Relaxed structures: I4/m Ti4O5(101) on P-31m BaSb2O6(10-11)

3 cells of Ti4O5(101) on 2 of BaSb2O6(10-11), with [10-1] along [2-1-1-3]; the film is strained by +2.5% and −0.7% in the plane and +0.1% along its normal. The learned potential PET-MAD placed the film on the substrate, for up to three pairs of terminations. DFT then relaxed up to 6 Å on each side of the interface, with the rest of the substrate held and the rest of the film rigid, and the same atoms of each slab alone.

The interface (12 Ba, 132 O, 24 Sb and 48 Ti atoms), relaxed in r2SCAN+rVV10:
216
Lattice="2.6567 7.3711 0 -10.6268 0 0 0 0 48" pbc="T T F"
O -4.927 1.651 6.571
O 0.386 1.651 6.571
O -9.038 4.401 6.608
O -3.724 4.401 6.608
Sb -5.27 3.341 7.283
Sb 0.043 3.341 7.283
O -6.306 5.062 7.316
O -0.992 5.062 7.316
Ba -8.092 0.346 7.604
Ba -2.778 0.346 7.604
O -6.996 2.744 8.118
O -1.682 2.744 8.118
Sb -7.975 4.484 8.269
Sb -2.661 4.484 8.269
O -3.265 6.346 8.723
O 2.048 6.346 8.723
O -4.256 3.458 8.955
O 1.058 3.458 8.955
O -8.976 0.095 10.119
O -3.662 0.095 10.119
O -7.32 4.647 10.156
O -2.006 4.647 10.156
Sb -7.971 6.458 10.64
Sb -2.658 6.458 10.64
O -6.328 0.771 10.975
O -1.015 0.771 10.975
Ba -5.356 3.263 11.32
Ba -0.042 3.263 11.32
O -4.292 5.729 11.541
O 1.021 5.729 11.541
Sb -7.97 0.045 11.857
Sb -2.657 0.045 11.857
O -8.585 1.878 12.355
O -3.271 1.878 12.355
O -6.949 6.394 12.373
O -1.636 6.394 12.373
O -6.334 2.982 13.737
O -1.021 2.982 13.737
O -7.355 0.127 13.754
O -2.042 0.127 13.754
Sb -7.97 1.96 14.253
Sb -2.657 1.96 14.253
O -8.991 3.647 14.568
O -3.678 3.647 14.568
Ba -7.97 6.124 14.852
Ba -2.657 6.124 14.852
O -9.606 1.231 15.136
O -4.292 1.231 15.136
Sb -5.313 2.917 15.451
Sb 0 2.917 15.451
O -5.928 4.751 15.95
O -0.615 4.751 15.95
O -6.949 1.896 15.968
O -1.636 1.896 15.968
O -4.699 3 17.349
O 0.615 3 17.349
O -3.678 5.854 17.331
O 1.636 5.854 17.331
Sb -5.313 4.833 17.848
Sb 0 4.833 17.848
O -6.334 6.519 18.163
O -1.021 6.519 18.163
Ba -7.97 1.626 18.447
Ba -2.657 1.626 18.447
O -6.949 4.104 18.731
O -1.636 4.104 18.731
Sb -7.97 5.79 19.046
Sb -2.657 5.79 19.046
O -5.928 0.252 19.545
O -0.615 0.252 19.545
O -4.292 4.768 19.562
O 1.021 4.768 19.562
O -8.991 1.356 20.926
O -3.678 1.356 20.926
O -7.355 5.872 20.944
O -2.042 5.872 20.944
Sb -5.313 0.334 21.442
Sb 0 0.334 21.442
O -6.306 2.024 21.76
O -1.031 2.022 21.813
Ba -5.318 4.468 22.084
Ba -0.002 4.509 22.093
O 1 6.955 22.213
O -4.28 6.998 22.384
Sb -7.973 1.367 22.644
Sb -2.65 1.23 22.668
O -8.436 3.275 23.028
O -4.266 0.156 23.113
O -9.626 0.318 23.142
O -3.367 2.892 23.46
O -7.544 1.39 24.527
O -1.958 1.064 24.575
O -0.921 3.686 24.649
O -6.313 4.522 24.728
O 1.483 5.352 24.75
Sb -8.123 3.578 25.008
Ba -3.057 7.221 25.203
Sb -2.544 2.788 25.34
Ba -10.369 0.137 25.565
O -3.379 4.563 25.657
Sb -0.275 5.301 25.738
O -4.229 2.028 26.261
Sb -5.209 4.328 26.466
O -5.05 6.386 26.943
O -1.517 2.504 27.1
O -7.458 5.035 27.341
O -3.131 0.127 27.85
O -9.326 2.629 27.925
Ti -4.636 1.441 28.106
Ti -0.384 3.837 28.163
Ti -6.394 6.288 28.398
O -6.375 2.629 28.531
O -1.974 5.146 28.479
O -0.126 0.197 28.552
Ti -8.052 3.827 28.675
Ti -3.735 6.283 28.734
Ti -1.883 1.323 28.769
O 0.896 5.052 29.101
O -3.496 2.631 29.157
O -7.923 0.225 29.284
Ti -5.039 3.91 29.504
Ti -0.593 6.395 29.46
Ti -9.479 1.495 29.562
O -5.066 0.26 29.784
O -0.651 2.696 29.842
O -6.917 5.16 29.918
Ti -2.393 3.959 30.098
Ti 1.898 6.428 30.148
Ti -6.746 1.475 30.185
O -8.338 2.911 30.505
O -2.286 0.495 30.554
O -3.935 5.347 30.578
O -5.66 2.924 31.232
O -1.282 5.38 31.214
O -10.159 0.435 31.25
Ti -1.065 1.813 31.616
Ti -2.841 6.802 31.567
Ti -7.25 4.222 31.694
O -7.166 0.607 32.033
O -2.719 3.072 31.999
O 1.729 5.497 32.007
Ti 0 6.703 32.144
Ti -8.915 1.863 32.167
Ti -4.484 4.281 32.243
O -4.254 0.579 32.605
O 0.13 3.066 32.605
O -6.06 5.512 32.631
Ti -5.78 1.853 33.061
Ti -1.411 4.332 33.103
Ti -7.591 6.772 33.114
O -3.175 5.556 33.249
O -1.412 0.614 33.264
O -7.588 3.067 33.304
Ti -3.138 1.842 33.652
Ti 1.29 4.299 33.652
Ti -4.909 6.756 33.652
O -9.06 0.844 33.99
O -4.632 3.301 33.99
O -0.204 5.758 33.99
O -6.331 0.653 34.727
O -1.903 3.111 34.727
O -8.102 5.567 34.727
Ti -7.819 2.123 35.06
Ti -3.392 4.58 35.06
Ti 1.036 7.037 35.06
O -3.367 0.904 35.496
O 1.061 3.361 35.496
O -5.138 5.818 35.496
Ti -5.195 2.135 35.61
Ti -0.767 4.592 35.61
Ti -6.966 7.049 35.61
O -0.551 0.939 36.12
O -6.75 3.396 36.12
O -2.323 5.854 36.12
Ti -2.11 2.211 36.618
Ti -8.309 4.668 36.618
Ti -3.881 7.125 36.618
O -8.331 0.981 36.699
O -3.903 3.438 36.699
O 0.525 5.895 36.699
Ti 0.57 2.223 37.103
Ti -5.629 4.68 37.103
Ti -1.201 7.137 37.103
O -5.347 1.21 37.472
O -0.919 3.667 37.472
O -7.118 6.124 37.472
O -2.619 0.999 38.231
O -8.819 3.455 38.231
O -4.391 5.913 38.231
Ti -8.506 0.017 38.541
Ti -4.078 2.474 38.541
Ti 0.35 4.931 38.541
O 0.389 1.274 38.891
O -5.81 3.731 38.891
O -1.383 6.188 38.891
Ti -5.875 0.009 39.093
Ti -1.448 2.466 39.093
Ti -7.647 4.923 39.093
O -7.409 1.3 39.623
O -2.981 3.756 39.623
O 1.447 6.214 39.623
Ti -2.954 0.158 40.179
O -4.589 1.286 40.182
Ti -9.153 2.615 40.179
O -0.161 3.743 40.182
Ti -4.725 5.072 40.179
O -6.36 6.2 40.182
Ti -10.552 0.154 40.421
Ti -6.124 2.611 40.421
Ti -1.696 5.068 40.421
O -1.611 1.247 40.754
O -7.81 3.704 40.754
O -3.382 6.161 40.754
O -9.588 1.377 41.417
O -5.16 3.834 41.417
O -0.732 6.291 41.417

The strained slab of I4/m Ti4O5(101) alone (60 O and 48 Ti atoms), relaxed in r2SCAN+rVV10:
108
Lattice="2.6567 7.3711 0 -10.6268 0 0 0 0 26.88" pbc="T T F"
O -0.34 0.22 6.854
O -6.539 2.677 6.854
O -2.111 5.134 6.854
Ti -4.876 1.56 6.967
Ti -0.448 4.018 6.967
Ti -6.647 6.475 6.967
Ti -1.84 1.356 7.368
Ti -8.04 3.813 7.368
Ti -3.612 6.27 7.368
O -7.998 0.308 7.643
O -3.57 2.765 7.643
O 0.858 5.222 7.643
Ti -9.721 1.503 7.983
Ti -5.293 3.96 7.983
Ti -0.866 6.417 7.983
O -5.18 0.376 8.48
O -0.752 2.833 8.48
O -6.952 5.29 8.48
Ti -6.853 1.593 8.626
Ti -2.425 4.05 8.626
Ti 2.003 6.507 8.626
O -2.293 0.416 9.089
O -8.492 2.873 9.089
O -4.064 5.33 9.089
O -10.242 0.562 9.79
O -5.814 3.019 9.79
O -1.386 5.476 9.79
Ti -1.197 1.881 10.168
Ti -7.396 4.338 10.168
Ti -2.968 6.795 10.168
O -7.278 0.679 10.54
O -2.85 3.136 10.54
O 1.578 5.593 10.54
Ti -9.061 1.912 10.788
Ti -4.633 4.369 10.788
Ti -0.205 6.826 10.788
O -4.427 0.676 11.179
O 0.001 3.134 11.179
O -6.198 5.591 11.179
Ti -5.954 1.948 11.64
Ti -1.526 4.405 11.64
Ti -7.725 6.863 11.64
O -1.524 0.699 11.828
O -7.723 3.155 11.828
O -3.295 5.612 11.828
Ti -3.258 1.913 12.201
Ti 1.17 4.37 12.201
Ti -5.029 6.827 12.201
O -9.18 0.915 12.54
O -4.752 3.373 12.54
O -0.324 5.83 12.54
O -6.45 0.725 13.277
O -2.023 3.182 13.277
O -8.222 5.639 13.277
Ti -7.939 2.194 13.61
Ti -3.511 4.651 13.61
Ti 0.917 7.108 13.61
O -3.487 0.976 14.045
O 0.941 3.433 14.045
O -5.258 5.89 14.045
Ti -5.315 2.207 14.16
Ti -0.887 4.664 14.16
Ti -7.086 7.121 14.16
O -0.671 1.011 14.669
O -6.87 3.468 14.669
O -2.442 5.925 14.669
O -8.45 1.052 15.249
Ti -2.229 2.283 15.168
O -4.022 3.509 15.249
Ti -8.428 4.74 15.168
O 0.405 5.966 15.249
Ti -4.001 7.197 15.168
Ti 0.45 2.295 15.652
Ti -5.749 4.752 15.652
Ti -1.321 7.209 15.652
O -5.466 1.282 16.022
O -1.039 3.739 16.022
O -7.238 6.196 16.022
O -2.739 1.07 16.781
O -8.938 3.527 16.781
O -4.51 5.984 16.781
Ti -8.626 0.089 17.09
Ti -4.198 2.546 17.09
Ti 0.23 5.003 17.09
O 0.269 1.346 17.441
O -5.93 3.803 17.441
O -1.502 6.26 17.441
Ti -5.995 0.08 17.642
Ti -1.567 2.537 17.642
Ti -7.766 4.994 17.642
O -7.529 1.371 18.173
O -3.101 3.828 18.173
O 1.327 6.285 18.173
Ti -3.074 0.229 18.729
O -4.709 1.358 18.732
Ti -9.273 2.686 18.729
O -0.281 3.815 18.732
Ti -4.845 5.143 18.729
O -6.48 6.272 18.732
Ti -0.045 0.226 18.97
Ti -6.244 2.683 18.97
Ti -1.816 5.14 18.97
O -1.731 1.318 19.303
O -7.93 3.775 19.303
O -3.502 6.232 19.303
O -9.707 1.448 19.966
O -5.28 3.905 19.966
O -0.852 6.362 19.966

The interface (12 Ba, 132 O, 24 Sb and 48 Ti atoms), relaxed in r2SCAN+rVV10:
216
Lattice="2.6567 7.3711 0 -10.6268 0 0 0 0 48" pbc="T T F"
O -4.927 1.651 6.61
O 0.386 1.651 6.61
O -9.038 4.401 6.647
O -3.724 4.401 6.647
Sb -5.27 3.341 7.322
Sb 0.043 3.341 7.322
O -6.306 5.062 7.355
O -0.992 5.062 7.355
Ba -8.092 0.346 7.643
Ba -2.778 0.346 7.643
O -6.996 2.744 8.157
O -1.682 2.744 8.157
Sb -7.975 4.484 8.308
Sb -2.661 4.484 8.308
O -3.265 6.346 8.762
O 2.048 6.346 8.762
O -4.256 3.458 8.994
O 1.058 3.458 8.994
O -8.976 0.095 10.157
O -3.662 0.095 10.157
O -7.32 4.647 10.195
O -2.006 4.647 10.195
Sb -7.971 6.458 10.679
Sb -2.658 6.458 10.679
O -6.328 0.771 11.014
O -1.015 0.771 11.014
Ba -5.356 3.263 11.359
Ba -0.042 3.263 11.359
O -4.292 5.729 11.58
O 1.021 5.729 11.58
Sb -7.97 0.045 11.895
Sb -2.657 0.045 11.895
O -8.585 1.878 12.394
O -3.271 1.878 12.394
O -6.949 6.394 12.412
O -1.636 6.394 12.412
O -7.355 0.127 13.793
O -2.042 0.127 13.793
O -6.334 2.982 13.775
O -1.021 2.982 13.775
Sb -7.97 1.96 14.292
Sb -2.657 1.96 14.292
O -8.991 3.647 14.607
O -3.678 3.647 14.607
Ba -7.97 6.124 14.891
Ba -2.657 6.124 14.891
O -9.606 1.231 15.175
O -4.292 1.231 15.175
Sb -5.313 2.917 15.49
Sb 0 2.917 15.49
O -6.949 1.896 16.006
O -1.636 1.896 16.006
O -5.928 4.751 15.989
O -0.615 4.751 15.989
O -4.699 3 17.388
O 0.615 3 17.388
O -3.678 5.854 17.37
O 1.636 5.854 17.37
Sb -5.313 4.833 17.887
Sb 0 4.833 17.887
O -6.334 6.519 18.202
O -1.021 6.519 18.202
Ba -7.97 1.626 18.486
Ba -2.657 1.626 18.486
O -6.949 4.104 18.77
O -1.636 4.104 18.77
Sb -7.97 5.79 19.085
Sb -2.657 5.79 19.085
O -5.928 0.252 19.584
O -0.615 0.252 19.584
O -4.292 4.768 19.601
O 1.021 4.768 19.601
O -8.991 1.356 20.965
O -3.678 1.356 20.965
O -7.355 5.872 20.983
O -2.042 5.872 20.983
Sb -5.313 0.334 21.481
Sb 0 0.334 21.481
O -6.322 2.034 21.827
O -0.992 2.006 21.853
Ba -5.284 4.512 22.128
Ba 0.005 4.481 22.081
O -4.312 6.997 22.319
O 1.029 6.983 22.403
Sb -7.962 1.3 22.685
Sb -2.673 1.312 22.703
O -3.084 3.229 23.1
O -9.561 0.208 23.159
O -4.349 0.309 23.185
O -8.585 3.075 23.273
O -2.364 1.3 24.62
O -0.99 4.764 24.649
O -7.391 1.264 24.655
O -6.375 3.849 24.686
O -3.849 5.158 24.745
Sb -2.641 3.538 25.032
Sb -8.055 3.035 25.235
Ba -0.276 0.052 25.367
Ba -5.148 0.178 25.644
O 0.636 2.62 25.587
O -8.797 4.867 25.578
Sb -5.408 5.069 25.963
Sb 0.058 4.354 26.306
O -4.749 3.306 26.752
O -8.916 0.393 26.889
O -7.72 2.87 27.313
O -3.31 5.344 27.622
O -1.542 0.247 27.693
O -4.212 0.126 28.246
Ti -8.751 1.302 28.265
O 0.242 2.625 28.28
O -5.947 5.063 28.352
Ti -4.284 3.77 28.477
Ti 0.122 6.337 28.679
O 1.687 5.079 28.848
O -2.701 2.625 28.898
O -7.139 0.215 28.965
Ti -1.025 1.425 29.038
Ti -7.352 3.988 28.985
Ti -2.863 6.37 29.063
O -9.983 0.204 29.48
O -5.556 2.646 29.461
O -1.151 5.082 29.511
Ti -4.061 1.332 29.896
Ti 0.382 3.774 29.938
Ti -5.86 6.282 29.923
O -8.322 2.599 30.126
O -2.231 0.109 30.248
O -3.962 5.003 30.2
Ti -6.577 1.349 30.532
Ti -2.192 3.766 30.542
Ti 2.196 6.231 30.488
O -0.703 2.28 30.871
O -6.927 4.781 30.878
O -2.449 7.213 30.885
O -3.388 2.385 31.614
O 1.048 4.847 31.61
O -5.14 7.295 31.605
Ti -1.838 0.998 32.036
Ti -8.024 3.439 31.983
Ti -3.585 5.916 31.989
O -6.376 2.248 32.381
O -1.944 4.694 32.387
O 2.48 7.129 32.369
Ti -4.675 1.024 32.479
Ti -0.232 3.466 32.466
Ti -6.408 5.912 32.496
O -9.262 2.241 32.956
O -4.829 4.706 32.964
O -0.413 7.161 32.983
Ti -7.718 0.984 33.465
Ti -3.293 3.443 33.474
Ti 1.146 5.901 33.477
O -1.484 2.22 33.587
O -7.683 4.677 33.587
O -3.255 7.134 33.587
Ti 0.246 0.987 34.022
Ti -5.953 3.444 34.022
Ti -1.525 5.901 34.022
O -4.459 1.985 34.361
O -0.031 4.442 34.361
O -6.23 6.899 34.361
O -7.188 2.175 35.098
O -2.761 4.632 35.098
O 1.667 7.089 35.098
Ti -5.7 0.706 35.43
Ti -1.272 3.163 35.43
Ti -7.471 5.62 35.43
O 0.475 1.924 35.866
O -5.724 4.381 35.866
O -1.296 6.838 35.866
Ti -8.324 0.694 35.981
Ti -3.896 3.151 35.981
Ti 0.532 5.608 35.981
O -2.348 1.875 36.457
O -8.547 4.332 36.457
O -4.119 6.79 36.457
Ti -0.8 0.605 36.951
Ti -6.999 3.062 36.951
Ti -2.571 5.519 36.951
O -5.182 1.859 37.08
O -0.754 4.316 37.08
O -6.953 6.773 37.08
Ti -3.445 0.596 37.477
Ti 0.983 3.053 37.477
Ti -5.216 5.51 37.477
O -8.154 1.627 37.86
O -3.727 4.084 37.86
O 0.701 6.541 37.86
O -0.312 1.792 38.493
O -6.511 4.249 38.493
O -2.083 6.706 38.493
Ti -9.426 0.37 38.946
Ti -4.998 2.827 38.946
Ti -0.57 5.284 38.946
O -3.251 1.528 39.274
O 1.177 3.985 39.274
O -5.022 6.442 39.274
Ti -1.404 0.338 39.55
Ti -7.603 2.795 39.55
Ti -3.175 5.252 39.55
O -6.003 1.455 39.982
O -1.575 3.912 39.982
O -7.774 6.369 39.982
Ti 0.084 2.406 40.328
Ti -6.115 4.863 40.328
Ti -1.687 7.32 40.328
Ti -7.242 0.262 40.697
O -8.846 1.43 40.677
Ti -2.814 2.719 40.697
O -4.418 3.887 40.677
Ti 1.613 5.176 40.697
O 0.01 6.344 40.677
O -1.334 1.585 41.29
O -7.533 4.042 41.29
O -3.105 6.499 41.29

The strained slab of I4/m Ti4O5(101) alone (60 O and 48 Ti atoms), relaxed in r2SCAN+rVV10:
108
Lattice="2.6567 7.3711 0 -10.6268 0 0 0 0 26.88" pbc="T T F"
O -4.125 0.086 6.925
O 0.303 2.542 6.926
O -5.896 5 6.924
Ti -8.726 1.381 7.434
Ti -4.297 3.839 7.433
Ti 0.131 6.297 7.432
O -7.138 0.16 7.455
O -2.71 2.616 7.455
O 1.717 5.074 7.453
Ti -1.063 1.566 7.811
Ti -7.262 4.026 7.811
Ti -2.833 6.481 7.812
O -10.044 0.175 8.186
O -5.617 2.632 8.185
O -1.189 5.089 8.185
Ti -4.04 1.335 8.527
Ti 0.389 3.793 8.529
Ti -5.809 6.249 8.528
O -2.219 0.072 8.947
O -8.416 2.53 8.946
O -3.989 4.986 8.947
Ti -6.669 1.284 9.18
Ti -2.242 3.74 9.18
Ti 2.184 6.197 9.179
O -0.706 2.351 9.631
O -6.905 4.809 9.632
O -2.477 7.265 9.632
O -3.404 2.382 10.264
O 1.023 4.841 10.264
O -5.176 7.298 10.264
Ti -1.87 0.983 10.682
Ti -8.071 3.441 10.682
Ti -3.644 5.898 10.682
O -6.387 2.221 11.065
O -1.96 4.678 11.065
O 2.469 7.135 11.064
Ti -4.6 1.012 11.236
Ti -0.171 3.469 11.235
Ti -6.37 5.925 11.236
O -9.256 2.216 11.695
O -4.827 4.673 11.695
O -0.4 7.131 11.695
Ti -7.694 0.95 12.142
Ti -3.266 3.407 12.142
Ti 1.161 5.864 12.142
O -1.494 2.204 12.281
O -7.693 4.661 12.281
O -3.265 7.118 12.281
Ti 0.236 0.971 12.716
Ti -5.963 3.428 12.716
Ti -1.535 5.885 12.716
O -4.469 1.968 13.054
O -0.041 4.426 13.054
O -6.24 6.883 13.054
O -7.198 2.159 13.791
O -2.77 4.616 13.791
O 1.657 7.073 13.791
Ti -5.709 0.69 14.124
Ti -1.282 3.147 14.124
Ti -7.481 5.604 14.124
O 0.465 1.908 14.56
O -5.734 4.365 14.56
O -1.306 6.822 14.56
Ti -8.334 0.677 14.674
Ti -3.906 3.134 14.674
Ti 0.522 5.591 14.674
O -2.358 1.859 15.15
O -8.557 4.316 15.15
O -4.129 6.773 15.15
Ti -0.81 0.589 15.644
Ti -7.009 3.046 15.644
Ti -2.581 5.503 15.644
O -5.192 1.843 15.774
O -0.764 4.3 15.774
O -6.963 6.757 15.774
Ti -3.455 0.58 16.171
Ti 0.973 3.037 16.171
Ti -5.226 5.494 16.171
O -8.164 1.611 16.554
O -3.736 4.068 16.554
O 0.692 6.525 16.554
O -0.322 1.776 17.187
O -6.52 4.233 17.187
O -2.093 6.69 17.187
Ti -9.435 0.353 17.639
Ti -5.008 2.811 17.639
Ti -0.58 5.268 17.639
O -3.261 1.512 17.968
O 1.167 3.969 17.968
O -5.032 6.426 17.968
Ti -1.414 0.322 18.243
Ti -7.613 2.779 18.243
Ti -3.185 5.236 18.243
O -6.012 1.439 18.676
O -1.585 3.896 18.676
O -7.784 6.353 18.676
Ti 0.074 2.39 19.021
Ti -6.125 4.847 19.021
Ti -1.697 7.304 19.021
Ti -7.252 0.245 19.391
O -8.855 1.414 19.37
Ti -2.824 2.702 19.391
O -4.428 3.871 19.37
Ti 1.604 5.159 19.391
O 0 6.328 19.37
O -1.344 1.568 19.983
O -7.543 4.025 19.983
O -3.115 6.482 19.983
